Relaxed structures from a DFT study of the aqueous cleavage of the Si-N bond of Si(NHSiH3)2(OH)-NHSiH3 (a cluster model of silicon nitride) by water; 3 further explicit waters

They can include metastable forms and fragments. Learned potentials proposed many of the starting structures.

The reactants' complex (21 H, 3 N, 5 O and 4 Si atoms, singlet), relaxed in B3LYP-D4 in a continuum of water:
33
pbc="F F F"
O -0.31 1.84 -0.499
Si -0.841 0.576 0.403
N 0.359 -0.529 0.93
Si 1.155 -0.516 2.463
N -1.501 1.352 1.784
Si -1.368 3.013 2.246
N -1.957 -0.38 -0.516
Si -2.49 -1.967 -0.029
O 3.328 -0.204 -1.267
O 1.411 1.257 -2.512
O 1.578 -2.304 -1.325
O -0.242 -0.967 -2.876
H 0.316 1.673 -1.247
H 0.729 -1.199 0.25
H 2.248 -1.52 2.41
H 0.242 -0.873 3.58
H 1.743 0.81 2.787
H -2.064 0.77 2.406
H -1.95 3.151 3.604
H -2.098 3.931 1.331
H 0.048 3.46 2.279
H -2.666 0.158 -1.02
H -1.46 -2.987 -0.338
H -2.781 -2.043 1.427
H -3.728 -2.28 -0.783
H 2.774 -1.024 -1.235
H 3.418 0.074 -0.343
H 1.761 1.946 -3.096
H 2.194 0.815 -2.09
H 0.908 -1.939 -1.958
H 1.835 -3.169 -1.678
H 0.3 -0.149 -2.928
H -0.889 -0.775 -2.162

The products' complex (21 H, 3 N, 5 O and 4 Si atoms, singlet), relaxed in B3LYP-D4 in a continuum of water:
33
pbc="F F F"
O -0.18 0.655 -0.702
Si -0.412 -0.923 -0.284
N 0.969 -1.345 0.666
Si 2.136 -0.249 1.352
N -1.819 -1.201 0.646
Si -1.967 -1.224 2.372
N -0.98 2.537 1.085
Si -2.71 2.787 1.011
O 2.823 -2.595 -1.461
O -0.561 -1.789 -1.663
O 1.405 -1.244 -3.484
O 1.65 1.317 -2.612
H -0.476 1.369 -0.049
H 0.94 -2.266 1.111
H 2.896 0.446 0.286
H 1.511 0.791 2.21
H 3.069 -1.053 2.177
H -2.698 -1.268 0.131
H -1.349 -0.023 2.992
H -1.307 -2.413 2.974
H -3.411 -1.258 2.706
H -0.416 3.356 0.845
H -3.202 3.863 1.912
H -3.368 1.515 1.389
H -3.049 3.147 -0.386
H 2.241 -2.259 -0.753
H 2.437 -2.201 -2.27
H 1.006 1.16 -1.877
H 0.097 -1.631 -2.385
H 1.297 -1.334 -4.443
H 1.559 -0.28 -3.304
H 2.504 1.44 -2.17
H -0.634 2.177 1.978

An intermediate (21 H, 3 N, 5 O and 4 Si atoms, singlet), relaxed in B3LYP-D4 in a continuum of water:
33
pbc="F F F"
O 0.241 -1.612 0.372
Si 0.517 -0.038 0.007
N -0.15 1.144 1.1
Si -0.742 0.884 2.7
N 1.432 0.493 -1.358
Si 0.946 1.506 -2.676
N 2.197 -0.15 1.11
Si 2.873 1.432 1.656
O -1.041 0.116 -1.116
O -1.944 -2.771 -0.352
O -3.245 -0.606 0.101
O -1.286 -1.96 -2.685
H -0.623 -2.09 0.093
H -0.579 1.944 0.63
H -2.124 0.329 2.751
H -0.753 2.166 3.448
H 0.152 -0.085 3.381
H 2.441 0.351 -1.324
H 2.193 1.993 -3.321
H 0.161 2.681 -2.219
H 0.143 0.803 -3.709
H 2.899 -0.702 0.602
H 2.632 2.449 0.618
H 2.238 1.776 2.941
H 4.33 1.238 1.848
H -3.263 -0.404 1.049
H -1.908 0.011 -0.607
H -2.103 -3.674 -0.044
H -2.051 -1.914 -3.277
H 1.975 -0.732 1.927
H -2.846 -1.545 0.025
H -1.101 -0.596 -1.834
H -1.61 -2.436 -1.838

A reactant or product on its own (10 H, 2 N, 2 O and 3 Si atoms, singlet), relaxed in B3LYP-D4 in a continuum of water:
17
pbc="F F F"
O 1.106 1.674 -1.715
Si 0.167 0.816 -0.665
O -0.962 1.8 0.033
N 0.983 0.2 0.704
Si 0.586 0.372 2.384
N -0.464 -0.46 -1.607
Si -0.858 -2.058 -1.063
H 1.444 2.533 -1.421
H -1.684 2.144 -0.513
H 1.817 -0.357 0.514
H -0.804 -0.066 2.664
H 0.715 1.774 2.861
H 1.528 -0.479 3.15
H -0.614 -0.278 -2.601
H -1.7 -2.701 -2.101
H 0.344 -2.906 -0.843
H -1.604 -2.008 0.219
